Relaxed point defects in AsAl7Cu24 (Pm-3m)

Each is one defect in a periodic cell, named by the atoms that it adds and removes. Nearby atoms may have rearranged, and its site needn't be the most stable one. Unless it was free, the lattice is the bulk crystal's, which may come from another functional.

Al in place of one As atom (Al15AsCu48), relaxed in r2SCAN:
64
Lattice="-7.2832 -7.2832 0 0 7.2832 7.2832 -7.2832 0 -7.2832" pbc="T T T"
Cu -7.283 -1.839 -5.444
Cu -5.444 0 -5.444
Al -10.925 -3.642 -3.642
Al -7.283 -3.642 -3.642
Cu -9.104 -1.821 -3.64
Cu -5.463 -1.821 -3.64
Al -7.283 0 -3.617
Al -3.642 0 -3.642
Cu -9.104 1.821 -3.64
Cu -5.463 1.821 -3.64
Cu -7.283 -5.444 -1.839
Cu -9.104 -3.64 -1.821
Cu -5.463 -3.64 -1.821
Cu -10.923 -1.821 -1.821
Cu -7.283 -1.818 -1.818
Cu -3.643 -1.821 -1.821
Cu -9.102 0 -1.818
Cu -5.465 0 -1.818
Cu -1.839 0 -1.839
Cu -10.923 1.821 -1.821
Cu -7.283 1.818 -1.818
Cu -3.643 1.821 -1.821
Cu -9.104 3.64 -1.821
Cu -5.463 3.64 -1.821
Cu -5.444 -5.444 0
Al -7.283 -3.617 0
Al -3.642 -3.642 0
Cu -9.102 -1.818 0
Cu -5.465 -1.818 0
Cu -1.839 -1.839 0
Al -10.9 0 0
Al -7.283 0 0
Al -3.667 0 0
As 0 0 0
Cu -9.102 1.818 0
Cu -5.465 1.818 0
Cu -1.839 1.839 0
Al -7.283 3.617 0
Al -3.642 3.642 0
Cu -5.444 5.444 0
Cu -9.104 -3.64 1.821
Cu -5.463 -3.64 1.821
Cu -10.923 -1.821 1.821
Cu -7.283 -1.818 1.818
Cu -3.643 -1.821 1.821
Cu -9.102 0 1.818
Cu -5.465 0 1.818
Cu -1.839 0 1.839
Cu -10.923 1.821 1.821
Cu -7.283 1.818 1.818
Cu -3.643 1.821 1.821
Cu 0 1.839 1.839
Cu -9.104 3.64 1.821
Cu -5.463 3.64 1.821
Cu -9.104 -1.821 3.64
Cu -5.463 -1.821 3.64
Al -7.283 0 3.617
Al -3.642 0 3.642
Cu -9.104 1.821 3.64
Cu -5.463 1.821 3.64
Al -3.642 3.642 3.642
Al 0 3.642 3.642
Cu -5.444 0 5.444
Cu 0 5.444 5.444

One As vacancy (Al14AsCu48), relaxed in r2SCAN:
63
Lattice="-7.2832 -7.2832 0 0 7.2832 7.2832 -7.2832 0 -7.2832" pbc="T T T"
Cu -10.93 -5.464 -5.464
Cu -7.293 -1.841 -5.442
Cu -5.462 0 -5.447
Al -10.924 -3.642 -3.642
Al -7.284 -3.642 -3.642
Cu -9.105 -1.819 -3.639
Cu -5.463 -1.82 -3.634
Al -7.279 0 -3.61
Al -3.643 0 -3.64
Cu -9.105 1.819 -3.639
Cu -5.463 1.82 -3.634
Cu -7.293 -5.442 -1.841
Cu -9.105 -3.639 -1.819
Cu -5.463 -3.634 -1.82
Cu -10.93 -1.819 -1.819
Cu -7.267 -1.814 -1.814
Cu -3.642 -1.806 -1.806
Cu -9.098 0 -1.815
Cu -5.418 0 -1.787
Cu -1.867 0 -1.83
Cu -7.267 1.814 -1.814
Cu -3.642 1.806 -1.806
Cu -9.105 3.639 -1.819
Cu -5.463 3.634 -1.82
Cu -5.462 -5.447 0
Al -7.279 -3.61 0
Al -3.643 -3.64 0
Cu -9.098 -1.815 0
Cu -5.418 -1.787 0
Cu -1.867 -1.83 0
Al -10.913 0 0
Al -7.26 0 0
As -0.068 0 0
Cu -9.098 1.815 0
Cu -5.418 1.787 0
Cu -1.867 1.83 0
Al -7.279 3.61 0
Al -3.643 3.64 0
Cu -5.462 5.447 0
Cu -9.105 -3.639 1.819
Cu -5.463 -3.634 1.82
Cu -7.267 -1.814 1.814
Cu -3.642 -1.806 1.806
Cu -9.098 0 1.815
Cu -5.418 0 1.787
Cu -1.867 0 1.83
Cu -7.267 1.814 1.814
Cu -3.642 1.806 1.806
Cu -0.01 1.841 1.841
Cu -9.105 3.639 1.819
Cu -5.463 3.634 1.82
Cu -3.647 5.464 1.819
Cu -9.105 -1.819 3.639
Cu -5.463 -1.82 3.634
Al -7.279 0 3.61
Al -3.643 0 3.64
Cu -9.105 1.819 3.639
Cu -5.463 1.82 3.634
Al -3.641 3.642 3.642
Al -0.001 3.642 3.642
Cu -5.462 0 5.447
Cu -0.01 5.442 5.442
Cu -3.647 1.819 5.464
